Relaxed crystal structures

GdNi2As2 (P4/nmm), relaxed in r2SCAN:
{"group": "P4/nmm", "origin": 2, "cell": {"a": 4.149, "c": 9.323}, "sites": [["Gd", "2c", 0.25, 0.25, 0.2473], ["Ni", "2a", 0.75, 0.25, 0], ["Ni", "2c", 0.25, 0.25, 0.6194], ["As", "2b", 0.75, 0.25, 0.5], ["As", "2c", 0.25, 0.25, 0.8701]]}

ThCo2As2 (P4/nmm), no spin, relaxed in r2SCAN:
{"group": "P4/nmm", "origin": 2, "cell": {"a": 4.166, "c": 9.287}, "sites": [["Th", "2c", 0.25, 0.25, 0.2454], ["Co", "2a", 0.75, 0.25, 0], ["Co", "2c", 0.25, 0.25, 0.6128], ["As", "2b", 0.75, 0.25, 0.5], ["As", "2c", 0.25, 0.25, 0.8676]]}

ThFeCoAs2 (P4/nmm), relaxed in r2SCAN:
{"group": "P4/nmm", "origin": 2, "cell": {"a": 4.209, "c": 9.375}, "sites": [["Th", "2c", 0.25, 0.25, 0.254], ["Fe", "2a", 0.75, 0.25, 0], ["Co", "2c", 0.25, 0.25, 0.6087], ["As", "2b", 0.75, 0.25, 0.5], ["As", "2c", 0.25, 0.25, 0.8654]]}

BaMnRuAs2 (P4/nmm), relaxed in r2SCAN:
{"group": "P4/nmm", "origin": 2, "cell": {"a": 4.156, "c": 12.991}, "sites": [["Ba", "2c", 0.25, 0.25, 0.2592], ["Mn", "2a", 0.75, 0.25, 0], ["Ru", "2b", 0.75, 0.25, 0.5], ["As", "2c", 0.25, 0.25, 0.8865], ["As", "2c", 0.25, 0.25, 0.5956]]}

SrNiRuAs2 (P4/nmm), relaxed in r2SCAN:
{"group": "P4/nmm", "origin": 2, "cell": {"a": 4.136, "c": 11.178}, "sites": [["Sr", "2c", 0.25, 0.25, 0.2571], ["Ru", "2a", 0.75, 0.25, 0], ["Ni", "2b", 0.75, 0.25, 0.5], ["As", "2c", 0.25, 0.25, 0.8891], ["As", "2c", 0.25, 0.25, 0.5991]]}

BaNiRuAs2 (P4/nmm), relaxed in r2SCAN:
{"group": "P4/nmm", "origin": 2, "cell": {"a": 4.129, "c": 12.236}, "sites": [["Ba", "2c", 0.25, 0.25, 0.2572], ["Ru", "2a", 0.75, 0.25, 0], ["Ni", "2b", 0.75, 0.25, 0.5], ["As", "2c", 0.25, 0.25, 0.8976], ["As", "2c", 0.25, 0.25, 0.5906]]}

SrMnRuAs2 (P4/nmm), relaxed in r2SCAN:
{"group": "P4/nmm", "origin": 2, "cell": {"a": 4.131, "c": 12.314}, "sites": [["Sr", "2c", 0.25, 0.25, 0.2632], ["Mn", "2a", 0.75, 0.25, 0], ["Ru", "2b", 0.75, 0.25, 0.5], ["As", "2c", 0.25, 0.25, 0.8795], ["As", "2c", 0.25, 0.25, 0.6011]]}

Ba2MnRu3As4 (P4/nmm), relaxed in r2SCAN:
{"group": "P4/nmm", "origin": 2, "cell": {"a": 4.164, "c": 25.333}, "sites": [["Ba", "2c", 0.25, 0.25, 0.1326], ["Ba", "2c", 0.25, 0.25, 0.6223], ["Mn", "2a", 0.75, 0.25, 0], ["Ru", "4f", 0.75, 0.25, 0.2556], ["Ru", "2b", 0.75, 0.25, 0.5], ["As", "2c", 0.25, 0.25, 0.9419], ["As", "2c", 0.25, 0.25, 0.793], ["As", "2c", 0.25, 0.25, 0.3041], ["As", "2c", 0.25, 0.25, 0.4517]]}

BaMnNiAs2 (P4/nmm), relaxed in PBE:
{"group": "P4/nmm", "origin": 2, "cell": {"a": 4.124, "c": 12.59}, "sites": [["Ba", "2c", 0.25, 0.25, 0.2637], ["Mn", "2a", 0.75, 0.25, 0], ["Ni", "2b", 0.75, 0.25, 0.5], ["As", "2c", 0.25, 0.25, 0.8871], ["As", "2c", 0.25, 0.25, 0.5914]]}
